Relaxed point defects in W3TeIn2Li2O16 (P2)

Each is one defect in a periodic cell, named by the atoms that it adds and removes. Nearby atoms may have rearranged, and its site needn't be the most stable one. Unless it was free, the lattice is the bulk crystal's, which may come from another functional.

One O vacancy (In8Li8O63Te4W12), relaxed in r2SCAN:
95
Lattice="-9.628 -5.8081 0.0457 19.2561 0 -0.0915 -0.2387 5.8081 9.9459" pbc="T T T"
W -4.819 -4.766 0.031
W 0.027 -4.842 0.049
W 9.632 -4.792 -0.046
In 7.235 -1.972 0.009
In -2.387 -2.003 0.063
O 1.226 -3.713 0.707
O 5.995 -3.674 0.713
O 10.825 -3.706 0.708
O -3.628 -3.669 0.786
O 10.666 -0.682 0.797
O 1.039 -0.658 0.932
O 15.431 -0.674 0.864
O 5.837 -0.634 0.936
O 18.22 0.487 1.433
O 13.415 0.571 1.444
O 8.668 0.396 1.543
O 3.794 0.551 1.49
O 8.317 -2.305 1.728
O 3.58 -2.162 1.712
O 13.124 -2.148 1.727
O -1.236 -2.248 1.791
Li 7.123 -3.976 2.447
W 14.348 -1.016 2.403
Li -7.171 -4.301 2.492
Li -2.424 -4.211 2.546
Li 2.34 -4.052 2.478
Te 9.613 -1.15 2.483
Te -0.068 -0.985 2.482
W 4.745 -1.036 2.468
O 1.103 -2.218 3.219
O 5.899 -2.168 3.229
O -3.754 -2.139 3.266
O 0.884 0.534 3.41
O 5.674 0.57 3.436
O 10.548 0.616 3.431
O 15.276 0.557 3.387
O -1.161 -0.628 4.044
O 3.636 -0.625 3.997
O 8.428 -0.601 4.013
O 13.228 -0.631 3.965
O 8.271 2.127 4.226
O 17.903 2.123 4.151
O 3.448 2.165 4.199
O 13.109 2.163 4.18
In 2.256 -1.974 4.948
W 9.515 1.038 4.889
W 4.663 1.054 4.948
W 14.305 1.06 4.917
In -2.523 -1.978 5.002
In 7.109 -1.924 4.983
W -0.154 1.034 4.956
In -7.263 -1.951 5.088
O 1.078 2.184 5.541
O 15.514 2.157 5.641
O 10.693 2.122 5.676
O 5.856 2.158 5.685
O 10.536 -0.682 5.819
O -3.912 -0.636 5.936
O 0.91 -0.615 5.894
O 5.701 -0.61 5.89
O 13.301 0.558 6.429
O -1.139 0.543 6.507
O 8.495 0.484 6.488
O 3.659 0.574 6.462
O 17.896 3.543 6.656
O 8.272 3.596 6.676
O 13.098 3.658 6.652
O 3.503 3.625 6.77
W 4.64 -1.017 7.441
Te 9.432 -0.99 7.401
Li 7.042 1.715 7.436
Li 11.84 1.758 7.369
W -4.955 -1.004 7.505
Te -0.181 -0.979 7.457
Li 2.252 1.707 7.47
Li -2.574 1.786 7.508
O 0.994 3.568 8.149
O 10.615 3.561 8.108
O 15.434 3.656 8.14
O 5.831 3.66 8.192
O 0.774 0.511 8.392
O 10.417 0.496 8.373
O 5.576 0.573 8.397
O -4.038 0.579 8.455
O 17.994 5.124 8.94
O 13.171 5.178 8.926
O 8.345 5.141 8.957
O 3.562 5.174 8.995
O 13 2.149 9.149
O 3.363 2.145 9.175
O 8.175 2.081 9.188
O -1.468 2.039 9.318
In 11.786 3.829 9.828
W 4.557 1.042 9.916
In 2.148 3.833 9.882
